Relaxed surfaces of Ba2IrO5 (Pnma)

Miller indices refer to the conventional cell with roughly a = 7.5 Å, b = 5.8 Å, c = 11.7 Å. A slab's termination, or an adsorbate's site, needn't be the most stable one. Unless it was free, the lattice is the bulk crystal's, which may come from another functional.

A (011) slab (24 Ba, 12 Ir and 60 O atoms, net moment 4 μB), relaxed in r2SCAN+rVV10 with the first 46 atoms held:
96
Lattice="7.2895 0 0 0 12.8073 0 0 0 31.0354" pbc="T T F"
O 5.134 0.261 12.146
O 5.801 6.665 12.146
O 5.976 3.935 12.328
O 4.959 10.338 12.328
Ba 0.111 1.571 12.791
Ba 3.534 7.974 12.791
O 3.645 5.152 12.978
O 0 11.556 12.978
Ba 3.755 2.33 13.166
Ba 7.179 8.734 13.166
O 1.314 6.37 13.629
O 2.331 12.773 13.629
O 1.489 3.64 13.811
O 2.156 10.043 13.811
Ir 2.41 5.193 14.577
Ir 1.234 11.597 14.577
Ba 6.098 5.346 14.652
Ba 4.836 11.749 14.652
O 5.976 2.643 14.949
O 4.959 9.046 14.949
O 0.158 0.176 15.26
O 3.487 6.579 15.26
O 3.645 3.901 15.518
O 0 10.304 15.518
O 3.803 1.222 15.776
O 7.131 7.626 15.776
O 1.314 5.159 16.087
O 2.331 11.562 16.087
Ba 1.192 2.456 16.384
Ba 2.453 8.859 16.384
Ir 4.879 2.609 16.459
Ir 6.055 9.012 16.459
O 5.801 4.162 17.224
O 5.134 10.566 17.224
O 5.976 1.432 17.406
O 4.959 7.835 17.406
Ba 3.534 5.472 17.87
Ba 0.111 11.875 17.87
O 3.645 2.649 18.057
O 0 9.053 18.057
Ba 7.179 6.231 18.244
Ba 3.755 12.634 18.244
O 1.314 3.867 18.708
O 2.331 10.271 18.708
O 1.489 1.137 18.889
O 2.156 7.54 18.889
O 0.955 0.422 7.891
O 3.77 7.415 8.124
Ba 3.299 4.874 8.324
Ba 7.131 11.002 8.329
O 2.74 2.319 8.449
O 1.492 9.145 8.607
O 1.327 6.373 8.903
Ir 1.449 1.298 9.371
Ir 2.49 7.827 9.47
Ba 6.135 7.703 9.599
Ba 5.066 1.629 9.733
O 5.802 5.09 9.821
O 5.005 11.689 9.836
O 0.431 2.662 10.01
O 3.755 8.976 10.277
O 0.061 0.022 10.438
O 2.674 0.837 10.634
O 3.477 6.286 10.561
O 7.064 10.114 10.667
O 3.728 3.642 10.774
O 1.395 7.928 11.09
Ba 2.471 11.067 11.237
Ba 1.054 5.129 11.291
Ir 4.805 5.101 11.397
Ir 6.051 11.54 11.385
Ir 1.161 9.104 19.639
Ir 2.406 2.665 19.65
Ba 4.698 9.076 19.744
Ba 6.116 3.138 19.799
O 5.04 6.277 19.945
O 0.083 10.563 20.261
O 6.318 0.561 20.401
O 3.419 4.091 20.368
O 7.122 7.919 20.475
O 3.706 1.375 20.597
O 0.111 5.229 20.758
O 4.075 11.543 21.025
O 1.361 2.516 21.199
O 2.158 9.115 21.215
Ba 1.421 12.576 21.303
Ba 2.49 6.502 21.436
Ir 6.135 6.378 21.566
Ir 5.094 0.1 21.664
O 4.972 7.832 22.132
O 5.137 5.061 22.428
O 6.384 11.886 22.586
Ba 3.486 3.203 22.707
Ba 6.944 9.331 22.712
O 0.125 6.79 22.912
O 4.6 0.975 23.144

A (111) slab (24 Ba, 12 Ir and 60 O atoms, net moment 1.6 μB), relaxed in r2SCAN+rVV10 with the first 38 atoms held:
96
Lattice="9.23 0 0 3.473 12.3274 0 0 0 28.3591" pbc="T T F"
Ba 2.692 3.474 12.006
O 1.736 0.811 12.096
Ba 8.161 1.803 12.067
O 8.088 6.975 12.096
Ba 8.015 12.147 12.125
Ba 4.254 10.475 12.186
O 7.345 4.401 12.398
O 10.834 11.547 12.38
Ba 10.894 7.686 12.788
O 9.901 5.157 12.961
O 4.483 7.955 13.381
O 3.781 5.316 13.63
Ir 8.195 5.602 13.574
O 3.549 1.565 13.963
Ba 7.132 8.876 13.963
O 6.044 11.332 14.011
Ir 1.843 0.823 14.113
O 0.993 2.503 14.058
O 0 0 14.18
O 6.351 6.164 14.18
Ir 10.86 11.504 14.246
O 6.659 0.996 14.348
O 11.71 9.824 14.301
Ba 5.571 3.452 14.396
O 9.154 10.762 14.397
O 8.922 7.011 14.729
Ir 4.508 6.725 14.785
O 8.22 4.372 14.978
O 2.802 7.17 15.398
Ba 1.809 4.642 15.571
O 1.869 0.78 15.979
O 5.358 7.926 15.961
Ba 4.688 0.181 16.234
Ba 8.449 1.852 16.173
O 4.615 5.353 16.263
Ba 4.542 10.525 16.292
O 10.966 11.516 16.263
Ba 10.011 8.854 16.353
O 4.964 2.272 8.048
O 1.737 1.021 8.196
Ba 2.769 3.574 8.23
O 3.78 7.044 8.247
Ba 7.579 12.198 8.199
O 10.659 5.846 8.369
Ba 5.458 9.016 8.858
O 8.112 9.668 9.234
Ir 2.369 7.104 9.371
O 7.141 7.112 9.523
O 7.07 3.048 9.742
O 5.919 0.501 9.865
Ir 5.387 2.4 9.911
Ir 1.592 0.868 10.047
O 4.524 4.108 10.014
Ba 10.602 10.637 9.967
O 5.863 11.437 9.997
O 3.452 1.611 10.147
Ba 8.752 5.043 10.114
O 9.881 7.714 10.129
O 9.15 0.069 10.159
O 0.952 2.719 10.197
O 3.204 8.676 10.247
Ir 8.079 8.383 10.623
O 2.603 6.04 10.851
O 6.383 8.908 11.29
Ba 5.382 6.175 11.469
O 5.43 2.332 11.814
O 8.964 9.544 11.819
O 3.782 2.75 16.495
O 7.354 10.06 16.503
Ba 7.486 5.998 16.983
O 6.366 3.364 17.053
Ir 4.669 3.878 17.726
O 9.425 3.866 17.711
O 10.347 6.54 17.703
O 11.752 9.555 18.133
Ba 3.832 7.101 18.22
O 3.594 12.163 18.207
O 2.859 4.481 18.255
O 7.959 8.291 18.321
O 9.212 10.697 18.299
Ir 11.134 11.39 18.336
O 6.925 0.852 18.396
Ir 7.057 9.893 18.357
Ba 2.033 1.876 18.509
O 6.741 11.718 18.606
O 5.579 5.155 18.823
O 5.517 9.291 18.958
O 4.664 2.539 19.073
Ir 10.332 5.11 19.05
Ba 7.486 3.412 19.525
O 8.669 5.74 19.611
Ba 9.937 8.359 19.907
Ba 5.256 0.221 20.069
O 10.219 3.607 20.177
O 2.079 6.288 20.157
O 10.978 11.201 20.172

A (111) slab (24 Ba, 12 Ir and 60 O atoms), relaxed in r2SCAN+rVV10 with the first 38 atoms held:
96
Lattice="9.23 0 0 3.473 12.3274 0 0 0 28.3591" pbc="T T F"
Ba 2.692 3.474 12.006
O 1.736 0.811 12.096
Ba 8.161 1.803 12.067
O 8.088 6.975 12.096
Ba 8.015 12.147 12.125
Ba 4.254 10.475 12.186
O 7.345 4.401 12.398
O 10.834 11.547 12.38
Ba 10.894 7.686 12.788
O 9.901 5.157 12.961
O 4.483 7.955 13.381
O 3.781 5.316 13.63
Ir 8.195 5.602 13.574
O 3.549 1.565 13.963
Ba 7.132 8.876 13.963
O 6.044 11.332 14.011
Ir 1.843 0.823 14.113
O 0.993 2.503 14.058
O 0 0 14.18
O 6.351 6.164 14.18
Ir 10.86 11.504 14.246
O 6.659 0.996 14.348
O 11.71 9.824 14.301
Ba 5.571 3.452 14.396
O 9.154 10.762 14.397
O 8.922 7.011 14.729
Ir 4.508 6.725 14.785
O 8.22 4.372 14.978
O 2.802 7.17 15.398
Ba 1.809 4.642 15.571
O 1.869 0.78 15.979
O 5.358 7.926 15.961
Ba 4.688 0.181 16.234
Ba 8.449 1.852 16.173
O 4.615 5.353 16.263
Ba 4.542 10.525 16.292
O 10.966 11.516 16.263
Ba 10.011 8.854 16.353
O 4.969 2.273 8.048
O 1.735 1.021 8.195
Ba 2.779 3.575 8.228
O 3.779 7.054 8.246
Ba 7.584 12.205 8.197
O 10.664 5.842 8.374
Ba 5.458 9.024 8.863
O 8.113 9.672 9.236
Ir 2.37 7.106 9.374
O 7.14 7.117 9.525
O 7.071 3.047 9.752
O 5.917 0.497 9.872
Ir 5.386 2.397 9.919
Ir 1.592 0.868 10.044
O 4.522 4.106 10.022
Ba 10.603 10.635 9.961
O 5.863 11.438 9.997
O 3.45 1.609 10.149
Ba 8.748 5.04 10.106
O 9.88 7.714 10.128
O 9.15 0.067 10.161
O 0.952 2.717 10.199
O 3.207 8.678 10.257
Ir 8.081 8.385 10.624
O 2.605 6.046 10.858
O 6.386 8.913 11.297
Ba 5.383 6.174 11.463
O 5.433 2.329 11.828
O 8.969 9.544 11.823
O 3.828 2.735 16.516
O 7.31 10.045 16.471
Ba 7.508 6.013 16.995
O 6.396 3.39 17.072
Ir 4.693 3.901 17.732
O 9.44 3.877 17.714
O 10.363 6.561 17.735
O 2.879 4.482 18.238
Ba 3.881 7.135 18.223
O 11.737 9.577 18.155
O 3.542 12.201 18.199
O 6.836 0.828 18.342
Ir 7.211 9.972 18.307
Ir 11.119 11.405 18.343
O 7.903 8.243 18.413
O 9.163 10.602 18.38
Ba 2.065 1.871 18.496
O 5.546 9.428 18.712
O 6.805 11.822 18.66
O 5.597 5.188 18.823
O 4.698 2.595 19.113
Ir 10.375 5.092 19.058
Ba 7.514 3.443 19.53
O 8.718 5.728 19.656
Ba 9.93 8.249 19.926
Ba 5.247 0.328 20.117
O 1.023 3.582 20.177
O 2.14 6.25 20.17
O 10.967 11.268 20.174

A (012) slab (24 Ba, 12 Ir and 60 O atoms, net moment 4 μB), relaxed in r2SCAN+rVV10 with the first 42 atoms held:
96
Lattice="7.2895 0 0 0 16.1305 0 0 0 29.2849" pbc="T T F"
Ir 6.055 2.452 12.105
O 0.158 6.598 12.217
Ba 3.534 14.777 12.329
O 4.959 1.036 12.633
O 2.331 4.989 12.555
O 1.314 12.991 12.62
O 5.976 9.038 12.698
Ba 7.179 15.38 12.923
O 3.803 7.429 13.036
Ir 2.41 11.575 13.148
O 5.134 3.685 13.32
Ba 6.098 11.697 13.268
O 0 1.987 13.634
O 3.645 10.053 13.634
O 2.156 0.289 13.948
Ba 1.192 8.408 14.001
Ir 4.879 8.53 14.121
O 3.487 12.676 14.233
Ba 0.111 4.725 14.345
O 2.331 2.938 14.636
O 5.976 7.114 14.649
O 1.314 11.067 14.571
O 4.959 15.116 14.714
Ba 3.755 5.328 14.939
O 7.131 13.507 15.052
Ir 1.234 1.523 15.164
Ba 4.836 1.644 15.284
O 5.801 9.763 15.337
O 0 0 15.65
O 3.645 8.065 15.65
O 1.489 6.367 15.964
Ba 2.453 14.486 16.017
Ir 6.055 14.608 16.137
O 0.158 2.624 16.249
Ba 3.534 10.803 16.361
O 2.331 1.015 16.587
O 5.976 5.063 16.73
O 1.314 9.016 16.652
O 4.959 13.192 16.665
Ba 7.179 11.406 16.956
O 3.803 3.454 17.068
Ir 2.41 7.601 17.18
O 1.46 14.362 8.007
O 1.044 0.784 8.511
O 5.956 12.948 8.665
O 3.739 0.459 8.774
Ba 0.106 3.116 9.048
Ir 2.306 15.57 9.01
Ba 6.15 15.503 9.148
O 3.609 11.337 9.17
O 7.141 5.864 9.727
O 3.629 14.054 9.757
O 2.18 4.28 9.977
Ba 1.188 12.483 9.978
Ir 4.825 12.478 10.023
Ba 0.071 8.539 10.521
O 5.971 11.004 10.516
O 2.276 7.028 10.563
O 4.967 2.98 10.687
O 1.515 15.343 10.669
O 7.068 1.318 10.999
Ba 3.78 9.398 10.993
Ir 1.223 5.528 11.053
O 5.877 13.718 11.231
Ba 4.714 5.509 11.257
O 0.055 3.903 11.631
O 3.693 12.024 11.702
O 1.504 10.307 11.877
Ba 2.477 2.401 11.969
Ba 6.121 7.651 17.316
O 5.149 15.876 17.408
O 0.048 14.159 17.583
O 3.699 6.149 17.654
Ba 1.07 4.544 18.028
O 2.233 12.465 18.054
Ir 4.868 4.524 18.232
Ba 0.136 0.655 18.292
O 3.424 8.735 18.286
O 1.323 7.073 18.597
O 5.16 10.84 18.616
O 5.921 3.024 18.722
Ba 3.716 1.513 18.763
O 2.326 15.179 18.769
O 5.825 5.773 19.308
Ir 1.181 13.705 19.262
Ba 4.832 13.7 19.307
O 7.274 12.129 19.528
O 3.497 4.188 19.558
Ba 2.505 10.68 20.137
O 7.253 14.846 20.115
Ba 3.751 6.936 20.237
Ir 5.951 10.613 20.274
O 0.094 9.593 20.511
O 2.311 13.235 20.62
O 4.688 9.269 20.774
O 5.105 11.821 21.278

A (110) slab (24 Ba, 12 Ir and 60 O atoms), relaxed in r2SCAN+rVV10 with the first 40 atoms held:
96
Lattice="9.23 0 0 0 11.4878 0 0 0 29.766" pbc="T T F"
O 2.802 7.124 12.299
O 7.361 10.108 12.371
O 5.358 8.032 12.55
Ba 0.781 9.039 12.579
O 0.993 2.289 12.744
Ba 5.571 3.295 12.715
O 8.22 4.364 12.923
O 3.549 1.38 12.995
Ir 1.843 0.743 13.404
Ba 1.809 4.83 13.378
O 6.659 0.989 13.561
O 0 0 13.765
O 4.615 5.744 13.765
O 2.571 10.499 13.97
Ir 7.387 10.745 14.126
Ba 7.421 6.657 14.152
O 5.681 10.108 14.535
O 1.01 7.124 14.607
Ba 3.659 8.193 14.815
O 8.237 9.199 14.786
Ba 8.449 2.449 14.951
O 3.872 3.455 14.98
O 1.869 1.38 15.159
O 6.428 4.364 15.231
Ba 4.688 0.913 15.614
Ir 4.722 5.001 15.64
O 0.308 4.755 15.796
O 7.493 0 16.001
O 2.878 5.744 16.001
O 5.449 6.733 16.205
Ir 1.035 6.487 16.362
Ba 1.069 10.574 16.388
O 8.559 7.124 16.771
O 3.888 10.108 16.843
O 1.885 8.032 17.022
Ba 6.538 9.039 17.051
O 6.75 2.289 17.216
Ba 2.098 3.295 17.187
O 4.747 4.364 17.395
O 0.076 1.38 17.467
O 6.326 0.993 7.807
O 1.766 9.339 8.043
Ba 4.279 9.103 8.267
O 4.282 2.58 8.724
O 3.406 0.077 8.793
Ir 5.094 0.831 9.016
O 0.785 0.475 9.118
Ba 5.672 4.593 9.13
O 8.064 5.922 9.436
Ir 1.61 10.437 9.521
O 5.788 10.468 9.597
Ba 1.509 6.899 9.849
O 4.497 7.063 10.02
O 0.137 9.372 10.05
Ba 2.367 2.418 10.39
O 7.46 3.426 10.542
Ba 7.08 8.257 10.459
O 2.805 9.378 10.478
O 5.413 1.373 10.728
O 0.785 4.543 10.763
Ba 8.189 0.852 11.119
Ir 8.259 5.043 11.145
O 3.79 4.755 11.266
O 1.626 0.025 11.508
O 6.329 5.707 11.538
O 8.918 6.777 11.821
Ir 4.511 6.467 11.865
Ba 4.594 10.623 12.052
Ba 7.514 4.879 17.714
Ir 7.597 0.723 17.901
O 3.19 1.033 17.945
O 5.78 11.451 18.228
O 1.252 5.769 18.258
O 8.318 10.499 18.5
Ba 3.92 6.596 18.647
Ir 3.85 10.787 18.621
O 6.696 7.117 19.038
O 2.094 10.287 19.003
O 4.648 9.17 19.225
Ba 5.029 2.513 19.307
O 0.074 3.634 19.288
Ba 0.511 8.162 19.375
O 7.612 1.319 19.746
O 2.741 3.628 19.716
Ba 1.369 1.155 19.917
Ir 1.269 4.693 20.245
O 6.32 4.725 20.169
O 4.045 0.178 20.33
O 2.093 6.22 20.648
Ba 6.436 10.337 20.635
Ir 7.014 6.575 20.75
O 8.703 5.822 20.973
O 7.827 8.324 21.042
Ba 7.83 3.359 21.499
O 1.112 3.596 21.724
O 5.782 6.737 21.959

A (211) slab (32 Ba, 16 Ir and 80 O atoms), relaxed in r2SCAN+rVV10 with the first 45 atoms held:
128
Lattice="12.8073 0 0 -5.0058 12.502 0 0 0 27.6998" pbc="T T F"
Ba 7.974 4.101 12.165
Ir 5.193 6.206 12.293
O 5.159 8.072 12.282
Ba -0.932 10.223 12.344
O 5.146 0.304 12.445
Ir 5.111 2.17 12.435
O 5.152 4.188 12.364
Ba 2.456 8.385 12.356
O -3.754 10.439 12.364
Ba 6.231 10.656 12.383
Ba 2.843 12.493 12.371
Ba 2.33 4.276 12.563
O 0.261 2.644 13.088
O 10.338 2.893 13.052
O -1.245 7.48 13.108
Ir 11.515 1.484 13.39
Ba 8.859 7.649 13.381
O 6.665 2.255 13.63
O 6.579 6.134 13.565
O 0 0 13.844
O 3.901 6.251 13.844
O 3.867 10.202 13.811
O -2.327 12.2 13.822
O 10.129 0.302 13.866
O 3.935 2.3 13.878
O 1.222 6.368 14.123
O 1.137 10.247 14.059
Ba -1.058 4.853 14.307
Ir -3.714 11.018 14.298
O 9.046 5.022 14.58
O -2.537 9.609 14.637
O 7.54 9.858 14.6
Ba 5.472 8.226 15.126
O 2.656 12.198 15.243
Ba 4.959 0.009 15.317
Ba 1.571 1.846 15.305
O 11.556 2.063 15.325
Ba 8.734 2.279 15.344
Ba 5.346 4.117 15.332
O 2.649 8.314 15.325
Ir 2.69 10.332 15.254
O 2.643 4.43 15.406
Ir 2.609 6.296 15.396
Ba -0.173 8.401 15.524
O 7.835 7.019 16.013
O 0.611 3.347 7.112
O 4.18 10.414 8.1
O 6.602 2.192 8.19
O 2.815 4.263 8.238
O 1.249 10.604 8.196
O 2.779 1.586 8.455
Ir 1.532 2.852 8.508
O -3.605 9.145 8.664
Ba -0.85 9.147 8.749
Ba 5.726 12.405 9.037
O 7.85 0.135 9.133
O 0.136 1.655 9.07
Ir 8.167 2.106 9.064
O 8.625 3.881 9.104
Ba 1.545 6.272 9.345
Ir 2.754 10.593 9.325
O -1.25 6.452 9.394
Ba 8.869 6.591 9.431
Ba 5.131 0.263 9.492
O 2.71 8.703 9.544
Ba 4.971 3.994 9.564
Ba 5.252 8.438 9.62
O 7.78 11.125 10.024
O 1.21 3.699 10.11
O -2.173 10.995 10.117
Ir -3.755 9.826 10.381
O 9.258 1.738 10.486
Ba 11.391 3.469 10.518
O 4.275 10.7 10.667
O 6.369 6.032 10.788
O 1.502 10.82 10.807
O 0.211 8.104 10.909
O -2.458 8.401 10.93
O 7.685 8.592 10.856
O 6.34 2.199 10.979
O 3.668 6.151 11.02
O 3.672 2.252 11.165
Ba 1.474 0.634 11.283
Ir -1.195 6.881 11.323
O 11.579 0.88 11.625
O 10.037 5.732 11.589
O -0.014 5.486 11.651
O -2.237 6.746 16.064
O -3.773 11.6 16.089
Ba 6.314 11.9 16.233
Ir 8.985 5.621 16.383
O 4.127 10.279 16.536
O 4.183 6.338 16.551
O 6.323 1.734 16.725
O 0.125 3.862 16.822
O 10.257 4.085 16.777
O 7.577 4.411 16.831
O 1.412 6.435 16.849
O 1.41 10.364 16.778
O -1.218 10.674 16.911
Ba -3.519 8.909 17.221
Ir 11.567 2.651 17.312
O 3.522 1.833 17.361
O -0.016 1.292 17.649
O 9.963 1.498 17.561
O 6.562 8.771 17.685
Ir 5.266 1.849 18.245
Ba 2.544 4.333 18.184
Ba -0.977 5.943 18.23
O -0.378 8.455 18.215
Ba 2.835 12.167 18.153
O 5.14 3.706 18.323
O 9.122 6.096 18.282
Ba 2.756 8.29 18.272
Ir -0.207 10.35 18.435
Ba -2.902 12.357 18.479
O -0.024 12.452 18.543
Ba 5.904 6.226 18.601
O 7.795 10.691 18.761
O 11.447 3.329 19.032
Ba 8.767 3.471 18.973
Ir 6.193 9.9 19.117
O 3.517 6.198 19.297
O 6.74 1.829 19.392
O 1.321 10.289 19.378
O 5.122 11.249 19.398
O -1.628 10.356 19.558
O 5.437 8.522 19.962

A (310) slab (40 Ba, 20 Ir and 100 O atoms, net moment 0.4 μB), relaxed in r2SCAN+rVV10 with the first 70 atoms held:
160
Lattice="11.4878 0 0 0 18.4834 0 0 0 28.9793" pbc="T T F"
O 1.38 12.319 12.148
O 4.364 3.162 12.184
O 0 0 12.257
O 5.744 9.242 12.257
O 7.124 15.322 12.33
O 10.108 6.164 12.366
O 6.733 4.489 12.563
O 9.199 1.363 12.67
Ba 8.193 10.586 12.713
Ir 6.487 13.631 12.797
Ba 10.574 13.614 12.836
Ir 0.743 16.696 12.833
Ba 4.83 16.713 12.794
Ba 2.449 1.257 12.917
O 3.455 10.48 12.96
O 0.989 7.354 13.067
O 4.364 5.679 13.264
O 1.38 15.005 13.3
O 0 2.601 13.373
O 10.108 8.682 13.446
O 5.744 11.843 13.373
O 7.124 18.007 13.482
O 10.499 16.332 13.68
Ba 9.039 3.946 13.83
O 8.032 13.206 13.786
Ir 10.745 6.99 13.914
Ba 0.913 10.072 13.91
Ir 5.001 10.056 13.949
Ba 6.657 6.974 13.953
Ba 3.295 13.1 14.033
O 2.289 3.84 14.077
O 4.755 0.714 14.183
O 4.364 8.364 14.417
O 1.38 17.522 14.381
O 0 5.203 14.49
O 5.744 14.445 14.49
O 7.124 2.041 14.563
O 10.108 11.367 14.599
O 6.733 9.692 14.796
O 9.199 6.566 14.903
Ba 8.193 15.789 14.946
Ir 6.487 0.35 15.03
Ba 4.83 3.432 15.027
Ba 10.574 0.333 15.069
Ir 0.743 3.415 15.066
Ba 2.449 6.46 15.15
O 3.455 15.683 15.193
O 0.989 12.557 15.3
O 1.38 1.724 15.533
O 4.364 10.882 15.497
O 0 7.804 15.606
O 5.744 17.046 15.606
O 7.124 4.727 15.715
O 10.108 13.884 15.679
O 10.499 3.052 15.912
O 8.032 18.409 16.019
Ba 9.039 9.149 16.063
Ir 10.745 12.193 16.146
Ba 0.913 15.275 16.143
Ba 6.657 12.176 16.186
Ir 5.001 15.258 16.182
O 2.289 9.043 16.31
Ba 3.295 18.303 16.266
O 4.755 5.916 16.416
O 1.38 4.242 16.614
O 4.364 13.567 16.649
O 5.744 1.164 16.723
O 0 10.406 16.723
O 7.124 7.244 16.796
O 10.108 16.57 16.832
O 9.155 14.336 8.126
O 0.443 15.32 8.55
O 3.181 0.115 8.681
O 4.494 16.069 9.033
O 9.361 16.674 9.216
O 7.941 7.422 9.285
Ir 10.35 15.137 9.329
Ba 9.071 11.963 9.361
O 0.167 12.545 9.424
Ba 3.517 2.772 9.595
Ba 6.924 15.175 9.617
Ir 4.54 17.808 9.615
Ba 0.752 18.048 9.633
O 5.322 8.847 9.743
O 2.694 12.061 9.948
O 5.791 3.879 10.115
O 7.874 9.874 10.125
O 10.095 0.983 10.152
Ba 8.021 5.079 10.349
Ba 2.408 14.597 10.433
Ir 6.848 8.273 10.492
O 1.343 9.678 10.55
O 6.212 17.499 10.481
Ir 0.984 11.444 10.59
O 9.444 14.239 10.651
O 1.038 2.172 10.815
O 3.354 5.215 10.75
Ba 10.292 8.45 10.808
Ba 4.911 11.329 10.766
O 4.368 0.737 10.877
O 5.813 6.551 11.045
O 0.008 15.942 11.068
O 10.083 3.512 11.213
O 7.106 12.81 11.174
O 10.584 10.999 11.32
Ir 10.743 1.819 11.65
Ir 5.022 4.839 11.671
Ba 3.521 7.855 11.668
Ba 9.003 17.382 11.696
O 2.306 17.12 11.806
Ba 6.548 1.719 11.882
Ba 0.985 4.737 11.939
O 7.966 7.94 11.92
O 4.768 14.029 11.885
O 3.523 2.476 17.105
Ba 10.513 5.669 17.057
Ba 4.871 8.677 17.125
O 6.738 14.881 17.077
O 9.176 11.773 17.152
Ba 8.038 2.518 17.305
Ir 6.47 5.559 17.31
Ir 0.745 8.588 17.34
Ba 2.457 11.544 17.381
O 0.986 17.79 17.442
O 10.145 0.708 17.818
O 1.423 6.893 17.754
O 11.482 12.962 17.843
O 4.433 16.07 17.793
O 5.689 3.848 17.936
O 7.149 9.82 17.936
O 10.46 8.201 18.142
Ba 1.061 1.83 18.246
O 8.14 5.19 18.226
O 2.235 14.322 18.215
Ba 6.735 17.557 18.199
O 5.09 11.336 18.423
Ba 9.215 14.401 18.42
Ir 10.717 17.498 18.402
Ir 4.682 2.107 18.492
Ba 3.461 5.259 18.622
O 3.708 0.494 18.843
O 1.387 9.411 18.834
O 5.69 6.513 18.853
O 0.066 15.653 18.975
O 6.237 1.53 19.195
O 9.108 17.009 19.226
Ba 4.531 13.672 19.295
Ba 7.942 7.609 19.434
Ir 6.708 10.789 19.428
Ba 10.719 10.878 19.421
O 7.102 12.545 19.608
Ir 0.974 13.924 19.553
Ba 2.277 17.013 19.668
O 3.68 2.95 19.757
O 1.817 12.296 19.838
O 0.126 18.328 19.85
O 8.349 10.173 20.173
O 10.874 13.418 20.301
O 5.751 9.839 20.542
O 1.941 14.716 20.856

A (011) slab (24 Ba, 12 Ir and 60 O atoms), relaxed in r2SCAN+rVV10 with the first 44 atoms held:
96
Lattice="7.2895 0 0 0 12.8073 0 0 0 30.8484" pbc="T T F"
O 5.134 0.261 12.146
O 5.801 6.665 12.146
O 5.976 3.935 12.328
O 4.959 10.338 12.328
Ba 0.111 1.571 12.791
Ba 3.534 7.974 12.791
O 3.645 5.152 12.978
O 0 11.556 12.978
Ba 3.755 2.33 13.166
Ba 7.179 8.734 13.166
O 1.314 6.37 13.629
O 2.331 12.773 13.629
O 1.489 3.64 13.811
O 2.156 10.043 13.811
Ir 2.41 5.193 14.577
Ir 1.234 11.597 14.577
Ba 6.098 5.346 14.652
Ba 4.836 11.749 14.652
O 5.976 2.643 14.949
O 4.959 9.046 14.949
O 0.158 0.176 15.26
O 3.487 6.579 15.26
O 3.645 3.901 15.518
O 0 10.304 15.518
O 3.803 1.222 15.776
O 7.131 7.626 15.776
O 1.314 5.159 16.087
O 2.331 11.562 16.087
Ba 1.192 2.456 16.384
Ba 2.453 8.859 16.384
Ir 4.879 2.609 16.459
Ir 6.055 9.012 16.459
O 5.801 4.162 17.224
O 5.134 10.566 17.224
O 5.976 1.432 17.406
O 4.959 7.835 17.406
Ba 3.534 5.472 17.87
Ba 0.111 11.875 17.87
O 3.645 2.649 18.057
O 0 9.053 18.057
Ba 7.179 6.231 18.244
Ba 3.755 12.634 18.244
O 1.314 3.867 18.708
O 2.331 10.271 18.708
O 7.2 1.02 8.204
O 3.733 7.424 8.204
Ba 3.482 4.852 8.332
Ba 0.165 11.256 8.332
O 2.341 2.504 8.475
O 1.299 8.904 8.473
O 1.403 6.23 8.812
O 2.243 12.637 8.812
Ir 1.281 1.385 9.405
Ir 2.362 7.788 9.404
Ba 4.932 1.448 9.648
Ba 6 7.852 9.649
O 5.847 5.216 9.829
O 5.088 11.619 9.829
O 0.152 2.656 10.228
O 3.488 9.061 10.226
O 3.516 6.336 10.57
O 0.131 12.738 10.57
O 3.802 3.673 10.689
O 7.132 10.076 10.69
O 2.288 1.326 10.981
O 1.356 7.727 10.98
Ba 1.064 4.98 11.235
Ba 2.581 11.386 11.235
Ir 4.838 5.112 11.389
Ir 6.097 11.516 11.389
O 1.509 1.056 18.861
O 2.136 7.459 18.86
Ir 2.48 2.63 19.633
Ir 1.164 9.033 19.632
Ba 6.228 2.884 19.695
Ba 4.707 9.288 19.695
O 6.239 0.309 20.189
O 4.694 6.714 20.191
O 3.561 4.092 20.299
O 0.084 10.495 20.299
O 3.768 1.31 20.607
O 7.166 7.713 20.607
O 1.403 2.549 21.174
Ba 2.203 6.235 21.22
O 2.242 8.952 21.174
Ba 1.441 12.639 21.22
O 6.903 5.11 21.484
O 4.03 11.514 21.486
Ir 5.183 0.083 21.674
Ir 5.751 6.487 21.674
O 4.395 5.497 22.601
O 6.539 11.9 22.601
Ba 3.573 3.185 22.656
Ba 0.073 9.588 22.656
O 5.262 1.358 22.936
O 5.675 7.76 22.937
